Relaxed point defects in ScAs (Fm-3m)

Each is one defect in a periodic cell, named by the atoms that it adds and removes. Nearby atoms may have rearranged, and its site needn't be the most stable one. Unless it was free, the lattice is the bulk crystal's, which may come from another functional.

One interstitial H atom (As16HSc16), relaxed in r2SCAN with the lattice free:
33
Lattice="-5.4803 5.4992 5.4803 -5.4615 -5.4614 5.4614 5.4991 -5.4803 5.4803" pbc="T T T"
Sc -2.727 2.692 5.443
Sc -2.757 -2.68 5.472
As -0.004 -2.726 5.463
Sc 2.737 -2.726 5.457
As -2.744 0.008 5.459
Sc -0.004 0.015 5.457
As 0.017 -5.46 8.201
Sc 2.758 -5.465 8.2
As -5.457 -5.445 8.173
Sc -5.477 -2.709 8.192
As -2.738 -2.705 8.201
Sc 0.003 -2.719 8.201
As 2.743 -2.728 8.197
As -5.485 0.029 8.2
Sc -2.743 0.036 8.2
As -0.006 0.021 8.197
Sc -5.478 2.779 8.194
Sc -2.709 -5.431 8.262
H -7.37 0.887 10.085
As 0.013 -8.185 10.933
As -2.725 -5.447 10.946
Sc 0.015 -5.445 10.939
As -5.463 -2.709 10.933
Sc -2.723 -2.708 10.939
As 0.023 -2.699 10.938
As -2.75 0.033 10.94
Sc -0.067 0.05 10.923
As -8.295 -0.038 11.01
Sc -5.439 0.02 10.952
Sc -2.738 -5.46 13.634
As -8.203 -2.68 13.653
Sc -5.467 -2.7 13.673
As -2.729 -2.708 13.68
